Relaxed structures: Cmcm NbB(001) on Fm-3m Ni(111)

3 cells of NbB(001) on 8 of Ni(111), with [310] along [2-31]; the film is strained by −0.7% and −2.6% in the plane and +0.8% along its normal. The learned potential PET-MAD placed the film on the substrate, for up to three pairs of terminations. DFT then relaxed up to 6 Å on each side of the interface, with the rest of the substrate held and the rest of the film rigid, and the same atoms of each slab alone.

The interface (24 B, 24 Nb and 48 Ni atoms), relaxed in r2SCAN+rVV10:
96
Lattice="-1.2265 6.3729 0 -6.1324 -2.1243 0 0 0 38.4" pbc="T T F"
Ni -4.906 -1.416 7.652
Ni -6.132 0.708 7.652
Ni -3.679 0.708 7.652
Ni -1.226 0.708 7.652
Ni -4.906 2.832 7.652
Ni -2.453 2.832 7.652
Ni -3.679 4.957 7.652
Ni -1.226 4.957 7.652
Ni -6.132 -0.708 9.654
Ni -3.679 -0.708 9.654
Ni -4.906 1.416 9.654
Ni -2.453 1.416 9.654
Ni -6.132 3.541 9.654
Ni -3.679 3.541 9.654
Ni -1.226 3.541 9.654
Ni -2.453 5.665 9.654
Ni -4.906 0 11.657
Ni -2.453 0 11.657
Ni 0 0 11.657
Ni -6.132 2.124 11.657
Ni -3.679 2.124 11.657
Ni -1.226 2.124 11.657
Ni -4.906 4.249 11.657
Ni -2.453 4.249 11.657
Ni -4.95 -1.424 13.618
Ni -3.716 0.73 13.604
Ni -1.224 0.722 13.647
Ni -2.467 2.876 13.618
Ni -3.689 4.949 13.648
Ni -6.135 0.723 13.733
Ni -4.919 2.828 13.733
Ni -1.248 4.97 13.654
Ni -3.764 -0.713 15.46
Ni -2.49 1.494 15.459
Ni -6.216 3.56 15.652
Ni -1.283 3.606 15.651
Ni -2.533 5.712 15.677
Ni -6.155 -0.674 15.773
Ni -3.718 3.545 15.774
Ni -4.892 1.409 15.908
Ni -2.967 0.299 17.296
Ni -1.59 2.203 17.506
Ni -5.153 4.526 17.509
Ni -6.359 2.256 17.702
Ni -0.405 0.142 17.834
Ni -2.776 4.531 17.836
Ni -5.36 0.062 18.382
Ni -3.959 2.488 18.384
Nb -3.015 0.323 19.62
B -0.676 0.986 19.678
B -5.25 1.614 19.698
Nb -1.458 3.213 19.668
Nb -5.966 3.903 19.668
B -3.647 4.339 19.678
Nb -5.4 -0.167 21.245
B -1.614 1.419 21.212
B -6.121 2.116 21.236
Nb -3.783 2.633 21.245
B -4.49 4.935 21.212
Nb -2.157 5.492 21.201
Nb -3.064 0.351 22.82
B -0.732 0.897 22.827
B -5.24 1.608 22.843
Nb -1.436 3.186 22.83
Nb -5.931 3.897 22.83
B -3.597 4.432 22.827
Nb -5.43 -0.171 24.426
B -1.628 1.409 24.417
B -6.123 2.117 24.422
Nb -3.795 2.662 24.426
B -4.488 4.951 24.417
Nb -2.16 5.494 24.417
Nb -3.077 0.357 26.015
B -0.745 0.903 26.015
B -5.242 1.611 26.015
Nb -1.442 3.19 26.015
Nb -5.939 3.898 26.015
B -3.607 4.443 26.015
Nb -5.43 -0.171 27.618
B -1.628 1.409 27.596
B -6.125 2.117 27.596
Nb -3.795 2.661 27.618
B -4.489 4.95 27.596
Nb -2.16 5.494 27.618
Nb -3.088 0.365 29.241
B -0.73 0.891 29.185
B -5.227 1.599 29.185
Nb -1.453 3.198 29.241
Nb -5.95 3.906 29.241
B -3.592 4.432 29.185
B -1.563 1.373 30.683
B -6.06 2.081 30.683
B -4.424 4.913 30.683
Nb -5.491 -0.137 30.777
Nb -3.855 2.696 30.777
Nb -2.22 5.528 30.777

The strained slab of Cmcm NbB(001) alone (24 B and 24 Nb atoms), relaxed in r2SCAN+rVV10:
48
Lattice="-1.2265 6.3729 0 -6.1324 -2.1243 0 0 0 25.6" pbc="T T F"
Nb -3.191 0.419 7.269
B -0.97 1.024 7.346
B -5.467 1.732 7.346
Nb -1.556 3.251 7.269
Nb -6.053 3.959 7.269
B -3.832 4.565 7.346
Nb -5.58 -0.09 8.778
B -1.81 1.51 8.839
B -6.308 2.218 8.839
Nb -3.945 2.742 8.778
B -4.672 5.05 8.839
Nb -2.31 5.574 8.778
Nb -3.228 0.44 10.406
B -0.904 0.986 10.418
B -5.401 1.694 10.418
Nb -1.593 3.272 10.406
Nb -6.09 3.98 10.406
B -3.766 4.527 10.418
Nb -5.596 -0.081 11.998
B -1.789 1.497 12.01
B -6.286 2.205 12.01
Nb -3.961 2.751 11.998
B -4.651 5.037 12.01
Nb -2.325 5.584 11.998
Nb -3.238 0.444 13.597
B -0.907 0.99 13.598
B -5.404 1.698 13.598
Nb -1.603 3.277 13.597
Nb -6.1 3.985 13.597
B -3.769 4.53 13.598
Nb -5.592 -0.084 15.2
B -1.789 1.496 15.178
B -6.286 2.204 15.178
Nb -3.957 2.748 15.2
B -4.651 5.037 15.178
Nb -2.321 5.581 15.2
Nb -3.25 0.452 16.823
B -0.892 0.978 16.767
B -5.389 1.686 16.767
Nb -1.614 3.284 16.823
Nb -6.111 3.993 16.823
B -3.753 4.519 16.767
B -1.724 1.46 18.266
B -6.221 2.168 18.266
B -4.586 5 18.266
Nb -5.652 -0.05 18.36
Nb -4.017 2.783 18.36
Nb -2.382 5.615 18.36
